Relaxed point defects in Ru2B3 (P63/mmc)

Each is one defect in a periodic cell, named by the atoms that it adds and removes. Nearby atoms may have rearranged, and its site needn't be the most stable one. Unless it was free, the lattice is the bulk crystal's, which may come from another functional.

One B vacancy (B53Ru36), relaxed in r2SCAN:
89
Lattice="-8.7292 0 0 4.3646 -7.5597 0 0 0 12.758" pbc="T T T"
B -4.365 -5.88 0.413
B -1.464 -5.886 0.396
B 1.464 -5.886 0.396
B -5.81 -3.365 0.396
B -2.92 -3.365 0.396
B 0 -3.36 0.396
B -7.273 -0.829 0.396
B -4.365 -0.84 0.4
B -1.456 -0.829 0.396
Ru -2.914 -6.717 1.771
Ru 0 -6.717 1.79
Ru 2.914 -6.717 1.771
Ru -4.365 -4.205 1.771
Ru -1.457 -4.201 1.789
Ru 1.457 -4.201 1.789
Ru -5.822 -1.681 1.79
Ru -2.908 -1.681 1.79
Ru 0 -1.677 1.789
B -1.502 -5.891 3.189
B 1.502 -5.891 3.189
B -5.786 -3.395 3.189
B -2.943 -3.395 3.189
B 0 -3.36 3.189
B -7.288 -0.794 3.189
B -4.365 -0.84 3.189
B -1.441 -0.794 3.189
Ru -2.914 -6.717 4.608
Ru 0 -6.717 4.589
Ru 2.914 -6.717 4.608
Ru -4.365 -4.205 4.608
Ru -1.457 -4.201 4.59
Ru 1.457 -4.201 4.59
Ru -5.822 -1.681 4.589
Ru -2.908 -1.681 4.589
Ru 0 -1.677 4.59
B -4.365 -5.88 5.966
B -1.464 -5.886 5.983
B 1.464 -5.886 5.983
B -5.81 -3.365 5.983
B -2.92 -3.365 5.983
B 0 -3.36 5.983
B -7.273 -0.829 5.983
B -4.365 -0.84 5.979
B -1.456 -0.829 5.983
B -2.919 -6.714 6.769
B 0 -6.717 6.763
B 2.919 -6.714 6.769
B -4.365 -4.21 6.769
B -1.456 -4.2 6.766
B 1.456 -4.2 6.766
B -5.822 -1.681 6.763
B -2.907 -1.681 6.763
B 0 -1.679 6.766
Ru -4.365 -5.88 8.169
Ru -1.455 -5.88 8.165
Ru 1.455 -5.88 8.165
Ru -5.819 -3.359 8.165
Ru -2.91 -3.359 8.165
Ru 0 -3.36 8.164
Ru -7.274 -0.84 8.165
Ru -4.365 -0.84 8.162
Ru -1.456 -0.84 8.165
B -2.909 -6.72 9.568
B 0 -6.722 9.568
B 2.909 -6.72 9.568
B -4.365 -4.199 9.568
B -1.456 -4.2 9.568
B 1.456 -4.2 9.568
B -5.818 -1.679 9.568
B -2.911 -1.679 9.568
B 0 -1.679 9.568
Ru -4.365 -5.88 10.968
Ru -1.455 -5.88 10.972
Ru 1.455 -5.88 10.972
Ru -5.819 -3.359 10.972
Ru -2.91 -3.359 10.972
Ru 0 -3.36 10.973
Ru -7.274 -0.84 10.972
Ru -4.365 -0.84 10.975
Ru -1.456 -0.84 10.972
B -2.919 -6.714 12.368
B 0 -6.717 12.374
B 2.919 -6.714 12.368
B -4.365 -4.21 12.368
B -1.456 -4.2 12.37
B 1.456 -4.2 12.37
B -5.822 -1.681 12.374
B -2.907 -1.681 12.374
B 0 -1.679 12.37
